Relaxed point defects in Zn3TeSe2 (Cc)

Each is one defect in a periodic cell, named by the atoms that it adds and removes. Nearby atoms may have rearranged, and its site needn't be the most stable one. Unless it was free, the lattice is the bulk crystal's, which may come from another functional.

One interstitial P atom (PSe16Te8Zn24, charge +3), relaxed in HSE06:
49
Lattice="-5.899 6.1391 6.684 -5.899 -6.1391 6.684 8.2769 6.1391 6.679" pbc="T T T"
Zn -1.167 -1.069 3.252
Zn -1.095 2.998 3.302
Se -2.3 0.996 3.99
Se 1.153 2.894 4.346
Zn -2.538 1.224 6.304
Zn -5.8 3.194 6.619
Zn 1.273 3.315 6.769
Zn -2.27 5.069 6.795
Zn 4.773 5.047 7.064
Se 3.561 3.009 7.546
Se -3.494 3.072 7.51
Se 7.148 5.123 7.467
Se -3.325 -0.918 7.609
Te 0.02 0.91 7.558
Se 0.027 5.155 7.616
P -2.024 0.448 8.972
Zn -3.383 2.925 9.988
Zn 3.711 2.987 10.025
Zn 0.168 9.033 9.965
Zn 0.035 5.17 10.073
Zn -3.36 7.201 10.141
Zn 3.605 7.31 10.078
Zn -7.034 1.153 10.175
Zn 0.36 1.331 10.326
Zn -3.885 -1.152 10.408
Te -1.114 -1.028 10.812
Te -8.183 -1.049 10.895
Se -4.693 1.037 10.908
Se 2.595 0.998 10.915
Se -1.085 3.145 10.897
Se -8.191 3.154 10.906
Te -4.635 5.049 10.852
Te 2.506 5.107 10.912
Se -1.076 7.181 10.914
Se 2.42 9.276 10.863
Zn -8.077 3.158 13.341
Zn -4.769 0.981 13.363
Zn 2.368 1.028 13.371
Zn -1.005 3.221 13.373
Zn -4.535 4.839 13.424
Zn -1.192 7.158 13.352
Zn 2.275 5.097 13.468
Te -2.31 1.119 14.174
Se -5.825 2.989 14.228
Se 1.295 3.044 14.224
Se -2.272 5.139 14.209
Te -9.369 1.109 14.256
Te 1.24 7.28 14.27
Zn -2.334 5.082 16.647

One interstitial P atom (PSe16Te8Zn24, charge +2, atomic moments summing to 0.6 μB), relaxed in HSE06:
49
Lattice="-5.899 6.1391 6.684 -5.899 -6.1391 6.684 8.2769 6.1391 6.679" pbc="T T T"
Zn -1.183 -1.041 3.302
Zn -1.093 2.965 3.37
Se -2.294 0.983 4.129
Se 1.184 3.003 4.313
Zn -2.543 0.964 6.527
Zn -5.89 -5.118 6.744
Zn -5.77 3.146 6.671
Zn -5.815 -1.149 6.786
Zn 1.334 3.272 6.755
Zn -2.268 4.985 6.793
Zn 4.87 5.091 6.929
Te 0.097 0.878 7.414
Se -3.492 -1.078 7.543
Se -3.455 2.994 7.53
Se 3.639 3.066 7.521
Se 7.204 5.105 7.513
Se 0.045 5.121 7.58
P -1.472 0.738 9.314
Zn 0.259 9.005 9.903
Zn -3.751 -1.151 10.007
Zn -3.405 2.906 9.996
Zn 3.749 3.027 9.997
Zn 0.037 5.286 10.018
Zn -6.958 1.126 10.132
Zn 3.667 7.28 10.097
Zn -3.412 7.257 10.152
Zn 0.382 1.683 10.52
Te -1.11 -1.177 10.827
Te -8.188 -1.038 10.896
Se -4.626 0.963 10.871
Se 2.575 1.059 10.939
Se -8.156 3.109 10.879
Te -4.626 5.063 10.861
Te 2.472 5.107 10.878
Se -1.1 7.252 10.906
Se 2.464 9.249 10.887
Se -1.154 3.411 11.065
Zn -4.747 0.945 13.31
Zn -8.165 3.146 13.324
Zn -4.494 4.771 13.421
Zn -1.154 7.187 13.358
Zn -1 3.269 13.531
Te -2.291 1.107 14.184
Se -5.847 2.947 14.178
Te 1.286 7.179 14.225
Te -9.341 1.034 14.26
Se 1.294 3.023 14.275
Se -2.277 5.193 14.269
Zn -2.363 5.105 16.7

One interstitial P atom (PSe16Te8Zn24, charge +1), relaxed in HSE06:
49
Lattice="-5.899 6.1391 6.684 -5.899 -6.1391 6.684 8.2769 6.1391 6.679" pbc="T T T"
Zn -1.148 -1.02 3.29
Zn -1.116 2.963 3.397
Se -2.339 0.977 4.079
Se 1.154 2.976 4.316
Zn -2.543 0.947 6.493
Zn -5.771 3.156 6.674
Zn -5.869 -5.101 6.787
Zn -5.809 -1.147 6.783
Zn 1.285 3.109 6.788
Zn -2.267 4.964 6.806
Zn 4.881 5.1 6.757
Te 0.015 0.766 7.232
Se -3.497 -1.074 7.532
Se -3.46 2.967 7.509
Se 3.634 3.099 7.506
Se 7.19 5.117 7.494
Se 0.05 5.044 7.595
P -1.166 0.855 9.398
Zn 0.239 9.031 9.896
Zn -3.757 -1.189 9.989
Zn -3.227 2.742 9.975
Zn 3.783 3.075 9.974
Zn -0.002 5.298 10.036
Zn -6.959 1.129 10.131
Zn 3.63 7.292 10.054
Zn -3.431 7.225 10.181
Te -1.217 -1.229 10.739
Zn 0.411 1.875 10.653
Te -4.569 4.954 10.777
Te -8.213 -1.025 10.904
Se -4.638 0.921 10.862
Se -8.134 3.13 10.875
Te 2.456 5.125 10.872
Se -1.107 7.28 10.912
Se 2.448 9.266 10.882
Se 2.606 1.155 11
Se -1.186 3.55 11.236
Zn -4.762 0.881 13.301
Zn -8.159 3.154 13.327
Zn -4.474 4.727 13.343
Zn -1.178 7.198 13.366
Zn -1.03 3.316 13.654
Te -2.298 1.092 14.153
Se -5.833 2.911 14.157
Te 1.274 7.182 14.22
Te -9.315 1.032 14.28
Se 1.29 3.039 14.309
Se -2.328 5.239 14.337
Zn -2.422 5.179 16.767

One interstitial P atom (PSe16Te8Zn24, atomic moments summing to 0.6 μB), loosely relaxed in HSE06:
49
Lattice="-5.899 6.1391 6.684 -5.899 -6.1391 6.684 8.2769 6.1391 6.679" pbc="T T T"
Zn -1.11 -1.083 3.308
Zn -0.961 2.961 3.407
Se -2.145 0.95 4.146
Se 1.338 3.124 4.263
Se -3.928 2.784 6.399
Zn -2.268 0.913 6.624
Zn -5.836 -5.16 6.686
Zn 1.404 3.224 6.717
Zn -5.673 -1.129 6.841
Zn 4.847 5.036 6.831
Zn -1.861 5.129 6.925
Se 7.179 5.124 7.538
Se -3.373 -1.019 7.614
Te 0.159 1.097 7.593
Se 3.689 3.025 7.582
Se 0.43 5.257 7.645
P -2.569 3.213 8.056
Zn 0.032 9.1 9.932
Zn 3.73 2.967 10.04
Zn -3.498 -0.993 10.073
Zn 0.11 5.17 10.091
Zn -6.934 1.113 10.204
Zn 0.191 1.177 10.208
Zn -3.261 2.935 10.24
Zn -3.386 7.271 10.167
Zn 3.761 7.307 10.174
Se 2.32 9.227 10.748
Te -1.043 -1.016 10.916
Se -4.592 1.03 10.918
Se 2.524 1.019 10.917
Se -8.149 3.1 10.903
Te -4.575 5.08 10.932
Te 2.572 5.121 10.942
Se -1.072 7.153 10.925
Te -8.096 -1.066 11.002
Se -0.923 3.17 11.055
Zn 1.963 9.2 13.21
Zn -4.563 1.143 13.361
Zn -8.137 3.17 13.351
Zn -1.259 7.094 13.386
Zn -0.844 3.243 13.49
Zn -4.561 5.009 13.535
Se -5.835 3.05 14.187
Te -9.28 1.019 14.258
Te -2.135 1.13 14.259
Se 1.437 3.017 14.311
Se -2.255 5.079 14.318
Te 1.169 7.046 14.298
Zn -2.309 5.097 16.799

One interstitial P atom (PSe16Te8Zn24, charge -1), relaxed in HSE06:
49
Lattice="-5.899 6.1391 6.684 -5.899 -6.1391 6.684 8.2769 6.1391 6.679" pbc="T T T"
Zn -1.115 -1.044 3.37
Zn -0.966 2.965 3.42
Se -2.094 0.976 4.277
Se 1.343 3.122 4.268
Se -4.139 2.846 6.226
Zn -5.802 -5.122 6.724
Zn -2.292 -2.967 6.674
Zn 1.426 3.185 6.735
Zn -2.009 0.962 6.794
Zn -5.669 -1.031 6.859
Zn 4.775 5.125 6.861
Zn -1.944 4.959 6.967
Se -3.346 -0.967 7.597
Te 0.453 0.931 7.604
Se 3.716 3.054 7.595
Se 0.382 5.199 7.637
Se 7.091 5.253 7.599
P -2.621 2.942 7.851
Zn -3.269 2.898 10.042
Zn -3.533 -0.977 10.05
Zn 3.721 2.999 10.057
Zn 0.098 5.147 10.087
Zn -6.941 1.114 10.212
Zn 0.242 1.147 10.182
Zn -3.416 7.245 10.175
Zn 3.78 7.425 10.428
Se 2.177 9.308 10.676
Te -1.088 -0.987 10.935
Se -4.598 1.04 10.937
Se -8.159 3.113 10.912
Te -4.549 5.012 10.895
Se -1.096 7.135 10.931
Te -8.1 -1.061 11.01
Se 2.56 1.03 10.954
Se -0.938 3.121 10.995
Te 2.56 5.16 10.953
Zn 1.878 9.396 13.194
Zn -4.574 1.095 13.393
Zn -0.803 3.171 13.439
Zn -1.243 7.102 13.402
Zn -4.417 4.847 13.488
Se -5.873 3.018 14.155
Te -9.249 0.973 14.268
Se 1.473 3.065 14.315
Se -2.146 5.032 14.303
Te 1.182 7.157 14.296
Te -2.178 1.18 14.4
Zn -5.988 2.971 16.578
Zn -2.31 5.092 16.797

One interstitial P atom (PSe16Te8Zn24, charge -3), relaxed in HSE06:
49
Lattice="-5.899 6.1391 6.684 -5.899 -6.1391 6.684 8.2769 6.1391 6.679" pbc="T T T"
Zn -1.189 -0.993 3.412
Zn -0.954 2.961 3.544
Se -2.227 1.029 4.34
Se 1.376 3.09 4.285
Zn -5.804 -5.163 6.679
Zn -5.652 -1.062 6.84
Zn 1.391 3.072 6.783
Zn 4.731 5.142 6.762
Zn -2.141 1.181 6.888
Se -4.176 2.96 6.988
Zn -2.16 4.496 7.155
Te 0.562 0.675 7.337
Se -3.328 -0.985 7.548
Se 3.73 3.055 7.575
Se 0.342 5.161 7.55
Se 7.015 5.26 7.595
Se -6.626 -3.117 7.794
P -1.591 2.674 8.576
Zn -3.693 2.779 9.409
Zn -0.056 1.49 9.929
Zn -3.528 -1.024 9.999
Zn -0.012 5.018 10.043
Zn 3.691 2.964 10.05
Zn -3.452 7.195 10.118
Zn -7.037 1.007 10.202
Zn 3.707 7.339 10.261
Te -4.563 4.883 10.709
Se 2.216 9.259 10.733
Te -1.063 -0.889 10.837
Se -4.678 0.986 10.828
Se 2.37 1.085 10.905
Se -8.181 3.078 10.898
Te 2.514 5.131 10.93
Se -1.117 7.147 10.873
Te -8.212 -1.133 11.104
Se -0.897 3.291 11.452
Zn 1.866 9.388 13.164
Zn -4.594 1.021 13.307
Zn -4.256 4.653 13.279
Zn -1.294 7.07 13.345
Zn -8.181 3.11 13.363
Zn -0.609 3.292 13.762
Se -5.844 2.967 14.121
Te -9.226 0.851 14.21
Te -2.186 1.216 14.319
Te 1.138 7.106 14.257
Se -2.146 5.045 14.423
Zn -5.959 3.015 16.568
Zn -2.424 5.169 16.862

One interstitial P atom (PSe16Te8Zn24, charge -2, atomic moments summing to 0.6 μB), relaxed in HSE06:
49
Lattice="-5.899 6.1391 6.684 -5.899 -6.1391 6.684 8.2769 6.1391 6.679" pbc="T T T"
Zn -1.207 -0.995 3.413
Zn -0.945 2.954 3.494
Se -2.213 1.037 4.329
Se 1.372 3.086 4.277
Zn -5.799 -5.179 6.665
Zn -5.657 -1.072 6.835
Zn 1.416 3.133 6.759
Zn 4.758 5.123 6.789
Zn -2.183 1.11 6.869
Se -4.133 2.919 6.996
Zn -2.157 4.597 7.135
Te 0.498 0.783 7.414
Se -3.338 -1.01 7.566
Se 3.729 3.046 7.58
Se 0.33 5.17 7.563
Se 7.047 5.237 7.6
Se -6.666 -3.129 7.736
P -1.808 2.719 8.55
Zn -3.854 2.822 9.498
Zn -3.533 -1.021 10.013
Zn -0.011 1.374 9.958
Zn 0.102 5.123 10.045
Zn 3.697 2.947 10.055
Zn -3.423 7.204 10.126
Zn -7.059 0.999 10.223
Zn 3.741 7.365 10.238
Te -4.597 4.951 10.798
Se 2.257 9.263 10.767
Te -1.072 -0.921 10.863
Se -4.704 0.968 10.856
Se 2.42 1.039 10.894
Se -8.177 3.076 10.907
Te 2.578 5.148 10.926
Se -1.094 7.155 10.885
Te -8.196 -1.158 11.099
Se -0.845 3.269 11.25
Zn 1.865 9.346 13.196
Zn -4.605 1.038 13.326
Zn -1.28 7.079 13.348
Zn -8.17 3.105 13.365
Zn -4.318 4.716 13.38
Zn -0.632 3.23 13.607
Te -9.235 0.866 14.226
Se -5.844 2.977 14.156
Te -2.183 1.205 14.293
Te 1.14 7.084 14.28
Se -2.127 5.017 14.352
Zn -5.919 3.012 16.6
Zn -2.374 5.138 16.817
